Relaxed structures from a DFT study of interstitial H near the interface of pseudomorphic Al0.25Ga0.75N on GaN(0001)

They can include metastable forms and reference structures, such as a clean host or a free molecule. Learned potentials proposed many of the starting structures, and made any amorphous part.

A periodic cell (Al20Ga140HN160, charge -1), relaxed in r2SCAN:
321
Lattice="12.7344 0 0 0 11.0283 0 0 0 25.7721" pbc="T T T"
N 3.178 1.837 0.669
N 6.362 1.839 0.712
N 9.546 1.838 0.667
N 12.73 1.839 0.715
N 1.585 4.595 0.715
N 4.771 4.594 0.713
N 7.952 4.594 0.712
N 11.14 4.594 0.713
N 3.178 7.354 0.714
N 6.362 7.352 0.67
N 9.546 7.353 0.715
N 12.73 7.353 0.669
N 1.588 10.108 0.713
N 4.768 10.108 0.714
N 7.956 10.107 0.713
N 11.136 10.108 0.714
Ga 1.591 0.921 1.337
Ga 4.765 0.922 1.335
Ga 7.959 0.922 1.333
Ga 11.132 0.922 1.335
Ga 3.179 3.67 1.335
Ga 6.362 3.676 1.345
Ga 9.546 3.67 1.334
Ga 12.729 3.676 1.347
Ga 1.582 6.436 1.337
Ga 4.775 6.436 1.335
Ga 7.949 6.435 1.335
Ga 11.143 6.436 1.335
Ga 3.178 9.19 1.348
Ga 6.362 9.184 1.335
Ga 9.545 9.19 1.347
Ga 12.729 9.184 1.336
N 1.588 0.919 3.293
N 4.768 0.92 3.292
N 7.955 0.92 3.29
N 11.136 0.92 3.292
N 3.178 3.674 3.292
N 6.362 3.676 3.298
N 9.546 3.674 3.291
N 12.729 3.676 3.3
N 1.585 6.434 3.293
N 4.771 6.434 3.292
N 7.952 6.434 3.292
N 11.14 6.434 3.292
N 3.178 9.19 3.3
N 6.362 9.188 3.292
N 9.546 9.19 3.299
N 12.729 9.188 3.292
Ga 3.178 1.838 3.933
Ga 6.362 1.837 3.928
Ga 9.546 1.838 3.931
Ga 12.729 1.837 3.929
Ga 1.587 4.595 3.929
Ga 4.769 4.595 3.928
Ga 7.955 4.595 3.928
Ga 11.137 4.595 3.928
Ga 3.178 7.351 3.93
Ga 6.362 7.352 3.932
Ga 9.546 7.351 3.928
Ga 12.729 7.352 3.933
Ga 1.586 10.109 3.93
Ga 4.771 10.109 3.929
Ga 7.953 10.11 3.927
Ga 11.139 10.109 3.929
N 3.178 1.838 5.885
N 6.362 1.837 5.882
N 9.546 1.838 5.883
N 12.73 1.838 5.883
N 1.587 4.596 5.883
N 4.769 4.595 5.882
N 7.954 4.595 5.882
N 11.138 4.595 5.882
N 3.178 7.351 5.884
N 6.362 7.352 5.884
N 9.546 7.351 5.882
N 12.73 7.352 5.886
N 1.586 10.108 5.884
N 4.77 10.109 5.883
N 7.954 10.109 5.881
N 11.139 10.109 5.883
Ga 1.586 0.918 6.522
Ga 4.77 0.918 6.522
Ga 7.953 0.918 6.52
Ga 11.138 0.918 6.522
Ga 3.178 3.677 6.522
Ga 6.362 3.676 6.521
Ga 9.546 3.677 6.521
Ga 12.73 3.676 6.522
Ga 1.587 6.432 6.525
Ga 4.769 6.433 6.522
Ga 7.954 6.433 6.522
Ga 11.137 6.433 6.522
Ga 3.178 9.189 6.523
Ga 6.362 9.19 6.52
Ga 9.546 9.19 6.52
Ga 12.729 9.19 6.524
N 1.586 0.917 8.473
N 4.768 0.918 8.472
N 7.953 0.918 8.47
N 11.139 0.918 8.472
N 3.177 3.677 8.473
N 6.361 3.677 8.473
N 9.547 3.677 8.471
N 12.73 3.677 8.475
N 1.587 6.431 8.477
N 4.769 6.433 8.472
N 7.954 6.435 8.472
N 11.138 6.433 8.473
N 3.177 9.188 8.477
N 6.362 9.191 8.47
N 9.546 9.19 8.472
N 12.73 9.188 8.475
Ga 3.177 1.839 9.112
Ga 6.361 1.836 9.112
Ga 9.546 1.838 9.109
Ga 12.731 1.838 9.115
Ga 1.588 4.594 9.121
Ga 4.768 4.596 9.115
Ga 7.955 4.597 9.112
Ga 11.138 4.596 9.116
Ga 3.179 7.349 9.12
Ga 6.36 7.353 9.113
Ga 9.548 7.352 9.115
Ga 12.729 7.351 9.118
Ga 1.585 10.109 9.118
Ga 4.771 10.107 9.114
Ga 7.953 10.109 9.113
Ga 11.139 10.108 9.114
N 3.174 1.841 11.058
N 6.359 1.834 11.059
N 9.548 1.837 11.053
N 12.733 1.838 11.063
N 1.59 4.594 11.073
N 4.766 4.597 11.064
N 7.957 4.601 11.06
N 11.138 4.598 11.064
N 3.179 7.346 11.072
N 12.73 7.349 11.066
N 6.357 7.356 11.059
N 9.551 7.354 11.064
N 1.584 10.109 11.069
N 4.771 10.105 11.062
N 7.952 10.108 11.061
N 11.141 10.106 11.063
Ga 1.588 0.919 11.713
Ga 4.762 0.916 11.7
Ga 7.955 0.919 11.704
Ga 11.141 0.917 11.7
Ga 3.182 3.675 11.72
Ga 6.362 3.677 11.693
Ga 9.547 3.675 11.705
Ga 12.727 3.676 11.709
Ga 1.585 6.431 11.719
Ga 4.774 6.43 11.72
Ga 7.953 6.443 11.702
Ga 11.137 6.432 11.719
Ga 3.179 9.187 11.704
Ga 6.363 9.191 11.716
Ga 9.544 9.193 11.705
Ga 12.729 9.185 11.716
N 4.72 0.926 13.642
N 7.985 0.94 13.648
N 11.12 0.929 13.644
N 9.545 3.641 13.649
N 6.366 3.675 13.625
N 7.923 6.476 13.644
N 3.176 9.181 13.647
N 9.543 9.2 13.646
N 1.615 0.933 13.667
N 3.185 3.64 13.676
N 12.726 3.676 13.651
N 1.556 6.446 13.674
N 4.806 6.445 13.676
N 11.165 6.447 13.674
N 12.729 9.147 13.671
N 6.363 9.165 13.669
Al 3.176 1.835 14.276
Ga 6.347 1.829 14.26
Al 9.557 1.832 14.251
Ga 12.728 1.837 14.291
Ga 1.588 4.588 14.299
Ga 4.793 4.583 14.32
Ga 7.955 4.616 14.261
Ga 11.123 4.587 14.315
Ga 3.182 7.343 14.297
Al 12.727 7.344 14.283
Al 6.364 7.362 14.278
Ga 9.544 7.362 14.292
Ga 1.587 10.104 14.292
Ga 4.766 10.109 14.29
Ga 7.954 10.129 14.313
Ga 11.138 10.111 14.291
N 9.611 1.802 16.108
N 3.16 1.835 16.167
N 6.281 1.823 16.172
N 0.005 1.871 16.245
N 7.928 4.678 16.173
N 12.729 7.34 16.174
N 6.355 7.379 16.169
N 9.555 7.415 16.245
N 1.617 10.082 16.247
N 4.724 10.077 16.242
N 11.119 10.085 16.245
N 4.851 4.549 16.269
N 1.561 4.568 16.252
N 11.143 4.561 16.262
N 3.183 7.37 16.25
N 7.985 10.13 16.262
Ga 4.742 0.909 16.835
Ga 11.142 0.918 16.839
Al 12.715 3.675 16.847
Ga 11.131 6.42 16.849
Ga 7.949 6.47 16.835
Al 3.178 9.175 16.846
Ga 6.37 9.209 16.85
Al 9.54 9.215 16.848
Ga 12.728 9.171 16.85
Ga 1.59 0.92 16.85
Ga 7.954 1.045 16.88
Al 6.5 3.599 16.89
Ga 9.439 3.616 16.88
Ga 3.207 3.667 16.85
Ga 1.582 6.425 16.852
Ga 4.797 6.413 16.85
H 7.935 2.77 17.49
N 0.001 3.676 18.743
N 3.175 9.191 18.74
N 9.549 9.184 18.744
N 1.619 0.938 18.811
N 4.737 0.938 18.804
N 11.102 0.939 18.807
N 3.172 3.637 18.813
N 6.322 3.699 18.8
N 1.553 6.452 18.812
N 4.797 6.457 18.813
N 7.921 6.452 18.805
N 11.177 6.459 18.811
N 6.357 9.145 18.812
N 12.73 9.154 18.81
N 7.986 0.894 18.864
N 9.584 3.661 18.864
Al 3.181 1.839 19.408
Ga 6.37 1.848 19.415
Al 9.539 1.842 19.417
Ga 12.725 1.846 19.408
Ga 1.581 4.589 19.409
Ga 4.758 4.601 19.425
Ga 7.949 4.584 19.415
Ga 11.158 4.602 19.423
Al 6.36 7.347 19.407
Ga 3.178 7.361 19.409
Ga 9.547 7.353 19.407
Al 12.73 7.355 19.409
Ga 1.592 10.108 19.408
Ga 4.767 10.108 19.407
Ga 7.957 10.087 19.423
Ga 11.128 10.108 19.408
N 3.178 1.838 21.303
N 9.548 1.836 21.314
N 6.36 7.349 21.303
N 12.731 7.355 21.303
N 6.359 1.874 21.384
N 12.729 1.877 21.374
N 1.554 4.576 21.375
N 4.792 4.582 21.392
N 7.921 4.579 21.384
N 11.181 4.583 21.39
N 3.177 7.393 21.373
N 9.548 7.388 21.374
N 1.619 10.092 21.372
N 4.736 10.089 21.372
N 7.986 10.077 21.39
N 11.104 10.09 21.373
Ga 1.593 0.924 21.97
Ga 4.764 0.922 21.972
Ga 7.959 0.917 21.968
Ga 11.131 0.922 21.973
Ga 3.175 3.668 21.977
Al 6.359 3.678 21.971
Ga 9.549 3.672 21.968
Al 12.732 3.677 21.978
Ga 1.58 6.437 21.971
Ga 4.774 6.439 21.976
Ga 7.948 6.437 21.972
Ga 11.146 6.439 21.976
Al 3.178 9.191 21.972
Ga 6.359 9.178 21.974
Al 9.547 9.186 21.977
Ga 12.729 9.184 21.97
N 1.622 0.939 23.932
N 4.733 0.938 23.934
N 7.989 0.938 23.933
N 11.104 0.938 23.934
N 3.176 3.634 23.937
N 9.547 3.636 23.933
N 6.361 3.676 23.87
N 12.731 3.674 23.874
N 1.552 6.453 23.933
N 4.804 6.456 23.937
N 7.919 6.455 23.935
N 11.173 6.455 23.937
N 6.359 9.149 23.936
N 12.73 9.15 23.932
N 3.177 9.19 23.868
N 9.548 9.188 23.873
Al 3.178 1.837 24.541
Ga 6.362 1.842 24.527
Al 9.546 1.838 24.537
Ga 12.73 1.841 24.531
Ga 1.583 4.593 24.533
Ga 4.773 4.593 24.529
Ga 7.95 4.593 24.527
Ga 11.141 4.593 24.529
Ga 3.178 7.357 24.531
Al 6.362 7.352 24.542
Ga 9.546 7.356 24.532
Al 12.73 7.353 24.541
Ga 1.59 10.107 24.529
Ga 4.766 10.107 24.531
Ga 7.957 10.106 24.528
Ga 11.135 10.107 24.531

A periodic cell (Al20Ga140HN160, charge -1), relaxed in r2SCAN:
321
Lattice="12.7344 0 0 0 11.0283 0 0 0 25.7721" pbc="T T T"
N 3.178 1.839 0.669
N 6.361 1.84 0.715
N 9.545 1.838 0.669
N 12.729 1.84 0.715
N 1.585 4.594 0.716
N 4.771 4.594 0.716
N 7.951 4.595 0.713
N 11.139 4.595 0.713
N 3.178 7.355 0.717
N 6.361 7.353 0.669
N 9.545 7.354 0.713
N 12.729 7.353 0.669
N 1.588 10.109 0.715
N 4.767 10.109 0.716
N 7.955 10.108 0.717
N 11.135 10.108 0.717
Ga 1.591 0.923 1.337
Ga 4.764 0.923 1.337
Ga 7.958 0.923 1.336
Ga 11.132 0.923 1.336
Ga 3.178 3.671 1.338
Ga 6.362 3.677 1.348
Ga 9.545 3.671 1.334
Ga 12.728 3.677 1.348
Ga 1.581 6.437 1.337
Ga 4.775 6.437 1.337
Ga 7.948 6.436 1.335
Ga 11.141 6.436 1.335
Ga 3.178 9.191 1.35
Ga 6.361 9.185 1.337
Ga 9.545 9.19 1.348
Ga 12.729 9.185 1.337
N 1.588 0.92 3.294
N 4.767 0.92 3.294
N 7.954 0.921 3.293
N 11.135 0.921 3.293
N 3.178 3.674 3.294
N 6.361 3.676 3.3
N 9.545 3.675 3.291
N 12.728 3.676 3.3
N 1.584 6.435 3.293
N 4.771 6.435 3.293
N 7.951 6.435 3.292
N 11.139 6.435 3.292
N 3.178 9.191 3.302
N 6.361 9.189 3.293
N 9.545 9.191 3.3
N 12.729 9.189 3.293
Ga 3.178 1.838 3.935
Ga 6.361 1.838 3.93
Ga 9.545 1.839 3.932
Ga 12.729 1.838 3.93
Ga 1.587 4.596 3.93
Ga 4.769 4.596 3.93
Ga 7.954 4.596 3.929
Ga 11.136 4.596 3.929
Ga 3.178 7.352 3.931
Ga 6.361 7.353 3.933
Ga 9.545 7.352 3.929
Ga 12.729 7.353 3.933
Ga 1.585 10.11 3.931
Ga 4.77 10.11 3.931
Ga 7.952 10.11 3.929
Ga 11.138 10.11 3.929
N 3.178 1.838 5.887
N 6.36 1.838 5.884
N 9.545 1.838 5.884
N 12.729 1.838 5.884
N 1.587 4.596 5.884
N 4.769 4.596 5.884
N 7.953 4.596 5.883
N 11.137 4.596 5.883
N 3.178 7.353 5.884
N 6.361 7.353 5.885
N 9.545 7.353 5.883
N 12.729 7.353 5.885
N 1.586 10.11 5.885
N 4.769 10.11 5.885
N 7.952 10.11 5.883
N 11.137 10.11 5.883
Ga 1.586 0.918 6.525
Ga 4.769 0.918 6.525
Ga 7.953 0.919 6.522
Ga 11.137 0.919 6.522
Ga 3.178 3.676 6.524
Ga 6.361 3.676 6.523
Ga 9.545 3.677 6.521
Ga 12.729 3.676 6.523
Ga 1.587 6.434 6.524
Ga 4.769 6.434 6.524
Ga 7.953 6.434 6.522
Ga 11.137 6.434 6.522
Ga 3.178 9.19 6.527
Ga 6.361 9.191 6.524
Ga 9.545 9.191 6.523
Ga 12.729 9.191 6.524
N 1.587 0.917 8.476
N 4.769 0.917 8.476
N 7.953 0.92 8.471
N 11.137 0.92 8.471
N 3.178 3.675 8.474
N 6.359 3.676 8.475
N 9.545 3.676 8.471
N 12.73 3.676 8.475
N 1.587 6.434 8.474
N 4.768 6.434 8.474
N 7.952 6.435 8.472
N 11.137 6.435 8.472
N 3.178 9.19 8.481
N 6.36 9.191 8.474
N 9.545 9.193 8.476
N 12.729 9.191 8.474
Ga 3.178 1.838 9.117
Ga 6.361 1.835 9.116
Ga 9.545 1.838 9.112
Ga 12.729 1.835 9.116
Ga 1.589 4.597 9.116
Ga 4.767 4.597 9.116
Ga 7.954 4.596 9.113
Ga 11.136 4.596 9.113
Ga 3.178 7.35 9.123
Ga 6.36 7.353 9.115
Ga 9.545 7.353 9.114
Ga 12.73 7.353 9.115
Ga 1.585 10.109 9.122
Ga 4.771 10.109 9.122
Ga 7.95 10.112 9.117
Ga 11.14 10.112 9.117
N 3.178 1.837 11.066
N 6.36 1.831 11.064
N 9.545 1.837 11.057
N 12.73 1.831 11.064
N 1.593 4.6 11.064
N 4.763 4.6 11.064
N 7.953 4.596 11.06
N 11.137 4.596 11.06
N 3.178 7.348 11.074
N 6.359 7.354 11.06
N 9.545 7.354 11.061
N 12.731 7.354 11.06
N 1.584 10.108 11.073
N 4.772 10.108 11.073
N 7.946 10.115 11.066
N 11.144 10.115 11.066
Ga 1.587 0.918 11.717
Ga 4.769 0.918 11.717
Ga 7.956 0.924 11.718
Ga 11.134 0.924 11.718
Ga 0 3.674 11.69
Ga 3.178 3.674 11.715
Ga 6.356 3.674 11.69
Ga 9.545 3.675 11.706
Ga 1.582 6.435 11.721
Ga 4.774 6.435 11.721
Ga 7.951 6.436 11.707
Ga 11.139 6.436 11.707
Ga 3.178 9.188 11.709
Ga 6.364 9.187 11.721
Ga 9.545 9.199 11.692
Ga 12.726 9.187 11.721
N 9.545 3.645 13.649
N 0.011 3.667 13.621
N 6.345 3.667 13.621
N 9.545 9.214 13.623
N 1.618 0.93 13.672
N 4.737 0.93 13.672
N 7.986 0.948 13.673
N 11.104 0.948 13.673
N 3.178 3.636 13.669
N 1.55 6.451 13.677
N 4.805 6.452 13.677
N 7.924 6.452 13.651
N 11.166 6.453 13.651
N 3.178 9.185 13.652
N 6.366 9.151 13.677
N 12.724 9.151 13.677
Al 3.178 1.833 14.28
Ga 6.359 1.841 14.292
Ga 12.731 1.841 14.292
Al 9.545 1.86 14.298
Ga 1.585 4.592 14.292
Ga 4.771 4.592 14.292
Ga 7.94 4.589 14.266
Ga 11.15 4.589 14.266
Ga 3.178 7.347 14.301
Al 6.377 7.345 14.3
Al 12.713 7.345 14.3
Ga 9.545 7.372 14.268
Ga 1.584 10.102 14.298
Ga 4.772 10.102 14.298
Ga 7.957 10.119 14.296
Ga 11.133 10.118 14.296
N 3.178 1.829 16.173
N 0.011 1.863 16.246
N 6.345 1.863 16.246
N 9.545 1.884 16.188
N 7.844 4.535 16.176
N 11.246 4.535 16.176
N 1.571 4.574 16.246
N 4.785 4.574 16.246
N 6.394 7.335 16.189
N 12.697 7.335 16.189
N 9.545 7.484 16.177
N 7.978 10.121 16.249
N 11.112 10.121 16.249
N 3.178 7.379 16.253
N 1.616 10.077 16.251
N 4.74 10.077 16.251
Al 0.014 3.667 16.835
Al 6.342 3.667 16.835
Al 3.178 9.179 16.85
Al 9.545 9.222 16.835
Ga 1.593 0.909 16.852
Ga 4.763 0.908 16.852
Ga 7.969 0.954 16.852
Ga 11.121 0.953 16.852
Ga 3.178 3.666 16.852
Ga 9.545 3.799 16.885
Ga 1.558 6.437 16.851
Ga 4.797 6.437 16.85
Ga 8.056 6.377 16.885
Ga 11.033 6.377 16.885
Ga 6.377 9.165 16.851
Ga 12.713 9.165 16.851
H 9.545 5.517 17.488
N 6.362 3.677 18.736
N 12.728 3.677 18.736
N 3.178 9.191 18.744
N 9.545 9.189 18.737
N 1.621 0.94 18.812
N 4.735 0.94 18.812
N 7.983 0.932 18.816
N 11.107 0.932 18.816
N 3.178 3.638 18.813
N 1.559 6.453 18.814
N 4.797 6.453 18.814
N 0.001 9.158 18.814
N 6.354 9.157 18.814
N 9.545 3.597 18.866
N 7.884 6.474 18.866
N 11.207 6.475 18.866
Al 3.178 1.841 19.41
Ga 6.365 1.848 19.409
Al 9.545 1.818 19.426
Ga 12.725 1.848 19.409
Ga 1.577 4.593 19.409
Ga 4.779 4.593 19.409
Ga 7.958 4.598 19.413
Ga 11.132 4.599 19.413
Ga 9.545 7.348 19.413
Al 0.012 7.362 19.426
Ga 3.178 7.356 19.41
Al 6.344 7.362 19.425
Ga 1.592 10.11 19.411
Ga 4.763 10.11 19.411
Ga 7.957 10.101 19.408
Ga 11.133 10.1 19.408
N 3.178 1.84 21.303
N 9.545 1.824 21.321
N 0.007 7.359 21.32
N 6.349 7.359 21.32
N 6.361 1.877 21.375
N 12.729 1.877 21.375
N 1.553 4.577 21.375
N 4.802 4.577 21.375
N 7.918 4.575 21.383
N 11.172 4.575 21.383
N 3.178 7.392 21.376
N 9.545 7.393 21.383
N 1.621 10.094 21.375
N 4.735 10.094 21.375
N 7.984 10.088 21.375
N 11.106 10.088 21.375
Ga 1.593 0.925 21.972
Ga 4.763 0.925 21.972
Ga 7.957 0.918 21.976
Ga 11.133 0.918 21.976
Ga 3.178 3.671 21.971
Al 6.362 3.677 21.975
Ga 9.545 3.665 21.967
Al 12.728 3.677 21.975
Ga 1.583 6.437 21.977
Ga 4.772 6.437 21.977
Ga 7.944 6.439 21.967
Ga 11.146 6.439 21.967
Al 3.178 9.191 21.974
Ga 6.359 9.187 21.977
Al 9.545 9.19 21.975
Ga 12.731 9.187 21.977
N 1.622 0.94 23.933
N 4.734 0.94 23.933
N 7.986 0.939 23.937
N 11.104 0.938 23.937
N 3.178 3.636 23.933
N 9.545 3.635 23.933
N 6.359 3.676 23.872
N 12.73 3.676 23.872
N 1.553 6.452 23.938
N 4.803 6.453 23.938
N 7.917 6.455 23.934
N 11.173 6.455 23.934
N 3.178 9.191 23.871
N 6.36 9.152 23.938
N 9.545 9.193 23.872
N 12.73 9.152 23.938
Al 3.178 1.839 24.54
Ga 6.361 1.843 24.532
Al 9.545 1.838 24.539
Ga 12.729 1.843 24.532
Ga 1.583 4.593 24.532
Ga 4.773 4.593 24.532
Ga 7.95 4.594 24.527
Ga 11.14 4.594 24.527
Ga 3.178 7.357 24.534
Al 6.361 7.353 24.54
Ga 9.545 7.356 24.527
Al 12.729 7.353 24.54
Ga 1.59 10.109 24.532
Ga 4.765 10.109 24.532
Ga 7.957 10.107 24.534
Ga 11.133 10.107 24.534

A periodic cell (Al20Ga140HN160, net moment 1 μB), relaxed in r2SCAN:
321
Lattice="12.7344 0 0 0 11.0283 0 0 0 25.7721" pbc="T T T"
N 0 1.839 0.719
N 3.183 1.838 0.668
N 6.366 1.839 0.719
N 9.55 1.837 0.673
N 1.591 4.594 0.716
N 4.776 4.594 0.716
N 7.956 4.594 0.719
N 11.144 4.594 0.719
N 0.001 7.352 0.671
N 3.183 7.354 0.712
N 6.366 7.352 0.671
N 9.55 7.354 0.72
N 1.593 10.108 0.712
N 4.773 10.108 0.712
N 7.96 10.107 0.717
N 11.14 10.107 0.717
Ga 1.598 0.921 1.341
Ga 4.769 0.921 1.341
Ga 7.963 0.921 1.343
Ga 11.137 0.921 1.343
Ga 3.183 3.669 1.342
Ga 9.55 3.67 1.344
Ga 1.587 6.436 1.341
Ga 4.779 6.436 1.341
Ga 7.952 6.436 1.343
Ga 11.148 6.436 1.343
Ga 0.001 9.184 1.342
Ga 6.366 9.184 1.342
Ga 0 3.676 1.355
Ga 6.366 3.676 1.355
Ga 3.183 9.19 1.35
Ga 9.55 9.19 1.357
N 1.593 0.919 3.294
N 4.773 0.919 3.294
N 7.96 0.92 3.296
N 11.14 0.92 3.296
N 0 3.676 3.303
N 3.183 3.673 3.294
N 6.367 3.676 3.303
N 9.55 3.673 3.296
N 1.59 6.434 3.294
N 4.777 6.434 3.294
N 7.957 6.433 3.296
N 11.144 6.433 3.296
N 0 9.188 3.294
N 3.183 9.19 3.298
N 6.367 9.188 3.294
N 9.55 9.19 3.304
Ga 0 1.836 3.932
Ga 3.183 1.837 3.933
Ga 6.367 1.836 3.932
Ga 9.55 1.838 3.936
Ga 1.592 4.595 3.931
Ga 4.774 4.595 3.931
Ga 7.96 4.595 3.933
Ga 11.141 4.595 3.933
Ga 9.55 7.35 3.932
Ga 0 7.352 3.934
Ga 3.183 7.351 3.929
Ga 6.367 7.352 3.934
Ga 1.591 10.109 3.929
Ga 4.775 10.109 3.929
Ga 7.957 10.11 3.931
Ga 11.144 10.11 3.931
N -0.001 1.837 5.887
N 3.183 1.837 5.884
N 6.367 1.837 5.887
N 9.55 1.838 5.889
N 1.591 4.595 5.885
N 4.775 4.595 5.885
N 7.96 4.594 5.888
N 11.141 4.594 5.888
N -0.001 7.351 5.887
N 3.183 7.352 5.882
N 6.367 7.351 5.887
N 9.55 7.35 5.887
N 1.592 10.108 5.883
N 4.774 10.108 5.883
N 7.958 10.11 5.885
N 11.143 10.11 5.885
Ga 1.592 0.917 6.517
Ga 4.774 0.917 6.517
Ga 7.959 0.918 6.521
Ga 11.142 0.918 6.521
Ga -0.001 3.676 6.52
Ga 3.183 3.675 6.517
Ga 6.367 3.676 6.52
Ga 9.55 3.676 6.523
Ga 1.593 6.433 6.517
Ga 4.773 6.433 6.517
Ga 7.958 6.431 6.521
Ga 11.143 6.431 6.521
Ga 0.001 9.191 6.517
Ga 3.183 9.189 6.519
Ga 6.365 9.191 6.517
Ga 9.55 9.19 6.516
N 1.593 0.917 8.471
N 4.773 0.917 8.471
N 7.96 0.919 8.478
N 11.141 0.918 8.478
N -0.001 3.677 8.481
N 3.183 3.674 8.471
N 6.368 3.677 8.481
N 9.55 3.676 8.483
N 1.594 6.433 8.471
N 4.773 6.433 8.471
N 7.957 6.431 8.479
N 11.143 6.431 8.479
N 0.002 9.191 8.471
N 3.183 9.189 8.476
N 6.365 9.191 8.471
N 9.55 9.19 8.472
Ga 0.004 1.834 9.101
Ga 3.183 1.837 9.105
Ga 6.363 1.834 9.101
Ga 9.55 1.838 9.111
Ga 1.596 4.597 9.103
Ga 4.77 4.597 9.103
Ga 7.96 4.595 9.113
Ga 11.141 4.595 9.113
Ga 0.004 7.353 9.101
Ga 3.183 7.351 9.108
Ga 6.362 7.353 9.101
Ga 9.55 7.353 9.1
Ga 1.592 10.109 9.108
Ga 4.775 10.109 9.108
Ga 7.957 10.105 9.103
Ga 11.144 10.105 9.103
N 0.006 1.831 11.057
N 3.183 1.838 11.061
N 6.36 1.831 11.057
N 9.55 1.839 11.081
N 1.599 4.599 11.06
N 4.767 4.599 11.06
N 7.962 4.595 11.086
N 11.138 4.595 11.086
N 3.183 7.35 11.067
N 0.006 7.354 11.056
N 6.36 7.354 11.055
N 9.55 7.355 11.058
N 1.591 10.11 11.066
N 4.775 10.11 11.066
N 7.954 10.104 11.06
N 11.146 10.104 11.06
Ga 1.598 0.917 11.701
Ga 4.768 0.917 11.701
Ga 7.945 0.909 11.682
Ga 11.155 0.909 11.682
Ga 0.016 3.668 11.669
Ga 3.183 3.673 11.699
Ga 6.35 3.668 11.669
Ga 9.55 3.673 11.706
Ga 1.592 6.434 11.701
Ga 4.774 6.434 11.701
Ga 7.953 6.451 11.68
Ga 11.147 6.451 11.68
Ga 0.004 9.188 11.7
Ga 3.183 9.189 11.692
Ga 6.362 9.188 11.7
Ga 9.55 9.193 11.688
N 7.969 0.918 13.642
N 11.132 0.917 13.643
N 0.028 3.664 13.619
N 6.339 3.664 13.619
N 7.921 6.48 13.644
N 11.18 6.48 13.644
N 3.183 9.189 13.643
N 9.55 9.192 13.641
N 1.626 0.935 13.666
N 4.741 0.935 13.666
N 3.183 3.637 13.664
N 1.562 6.449 13.667
N 4.805 6.449 13.666
N 0.007 9.155 13.665
N 6.359 9.155 13.664
N 9.551 3.639 13.756
Al 9.55 1.751 14.191
Ga 7.874 4.643 14.194
Ga 11.227 4.643 14.194
Ga 0.007 1.831 14.276
Al 3.183 1.836 14.269
Ga 6.36 1.831 14.276
Ga 1.606 4.595 14.282
Ga 4.761 4.595 14.282
Al 0.012 7.363 14.268
Ga 3.183 7.354 14.282
Al 6.354 7.363 14.268
Ga 9.55 7.36 14.276
Ga 1.597 10.11 14.282
Ga 4.77 10.11 14.282
Ga 7.951 10.096 14.28
Ga 11.15 10.096 14.28
N 9.55 1.78 16.104
Ga 9.55 3.669 16.127
N 3.183 1.838 16.165
N 6.371 1.874 16.237
N 12.73 1.874 16.237
N 1.558 4.574 16.241
N 4.807 4.575 16.241
N 7.898 4.594 16.187
N 11.202 4.594 16.187
N 6.368 7.35 16.164
N 12.732 7.35 16.164
N 3.183 7.387 16.242
N 9.55 7.384 16.237
N 1.622 10.091 16.242
N 4.743 10.091 16.241
N 7.989 10.089 16.241
N 11.112 10.089 16.241
Ga 1.599 0.921 16.846
Ga 4.766 0.921 16.846
Ga 7.955 0.916 16.848
Ga 11.146 0.916 16.848
Al 0.004 3.67 16.842
Ga 3.183 3.667 16.847
Al 6.362 3.67 16.842
Ga 1.586 6.436 16.847
Ga 4.779 6.436 16.847
Ga 7.953 6.445 16.847
Ga 11.147 6.445 16.847
Ga 0.003 9.182 16.846
Al 3.183 9.19 16.843
Ga 6.363 9.182 16.846
Al 9.55 9.191 16.842
H 9.549 3.714 18.038
N 6.373 3.679 18.734
N 12.727 3.679 18.734
N 3.183 9.191 18.734
N 9.55 9.186 18.734
N 1.622 0.941 18.803
N 4.745 0.941 18.803
N 7.997 0.94 18.804
N 11.104 0.94 18.804
N 3.183 3.636 18.803
N 7.925 6.449 18.804
N 11.177 6.449 18.804
N 1.558 6.451 18.804
N 4.809 6.452 18.804
N 0 9.153 18.803
N 6.366 9.153 18.803
N 9.55 3.646 19.046
Ga 0 1.845 19.418
Al 3.183 1.837 19.411
Ga 6.367 1.845 19.418
Ga 1.592 4.592 19.413
Ga 4.775 4.592 19.413
Al 0.005 7.357 19.412
Ga 3.183 7.36 19.412
Al 6.362 7.357 19.412
Ga 9.55 7.358 19.419
Ga 1.599 10.107 19.412
Ga 4.768 10.107 19.412
Ga 7.962 10.099 19.413
Ga 11.139 10.099 19.414
Al 9.55 1.783 19.468
Ga 7.896 4.625 19.477
Ga 11.204 4.625 19.477
N 3.183 1.838 21.297
N 9.55 1.827 21.335
N -0.001 7.352 21.298
N 6.367 7.352 21.298
N 6.368 1.877 21.372
N 12.732 1.877 21.372
N 1.558 4.574 21.369
N 4.808 4.574 21.369
N 7.915 4.582 21.409
N 11.185 4.582 21.409
N 3.183 7.39 21.367
N 9.55 7.389 21.373
N 1.624 10.091 21.367
N 4.742 10.09 21.367
N 7.991 10.089 21.369
N 11.11 10.089 21.369
Ga 1.6 0.922 21.977
Ga 4.767 0.922 21.977
Ga 7.957 0.916 21.994
Ga 11.143 0.916 21.994
Al 0.008 3.673 21.996
Ga 3.183 3.667 21.977
Al 6.358 3.673 21.996
Ga 9.55 3.668 21.998
Ga 1.585 6.436 21.977
Ga 4.781 6.437 21.977
Ga 7.949 6.448 21.997
Ga 11.152 6.448 21.997
Ga 0.002 9.182 21.977
Al 3.183 9.19 21.975
Ga 6.364 9.182 21.977
Al 9.55 9.191 21.98
N 1.627 0.939 23.93
N 4.739 0.938 23.93
N 7.991 0.937 23.941
N 11.11 0.937 23.941
N 3.183 3.635 23.93
N 9.55 3.635 23.943
N 0.003 3.673 23.879
N 6.364 3.673 23.88
N 1.556 6.452 23.93
N 4.81 6.452 23.93
N 7.924 6.456 23.943
N 11.177 6.456 23.943
N 0 9.149 23.93
N 6.366 9.149 23.93
N 3.183 9.189 23.865
N 9.55 9.191 23.869
Ga 0.003 1.84 24.545
Al 3.183 1.837 24.545
Ga 6.364 1.84 24.545
Ga 1.59 4.593 24.541
Ga 4.776 4.593 24.541
Ga 7.952 4.593 24.544
Ga 11.148 4.593 24.544
Al 0.002 7.353 24.549
Ga 3.183 7.356 24.535
Al 6.364 7.353 24.549
Ga 9.55 7.36 24.546
Ga 1.596 10.106 24.536
Ga 4.77 10.106 24.536
Ga 7.962 10.104 24.542
Ga 11.139 10.104 24.542
Al 9.55 1.835 24.552
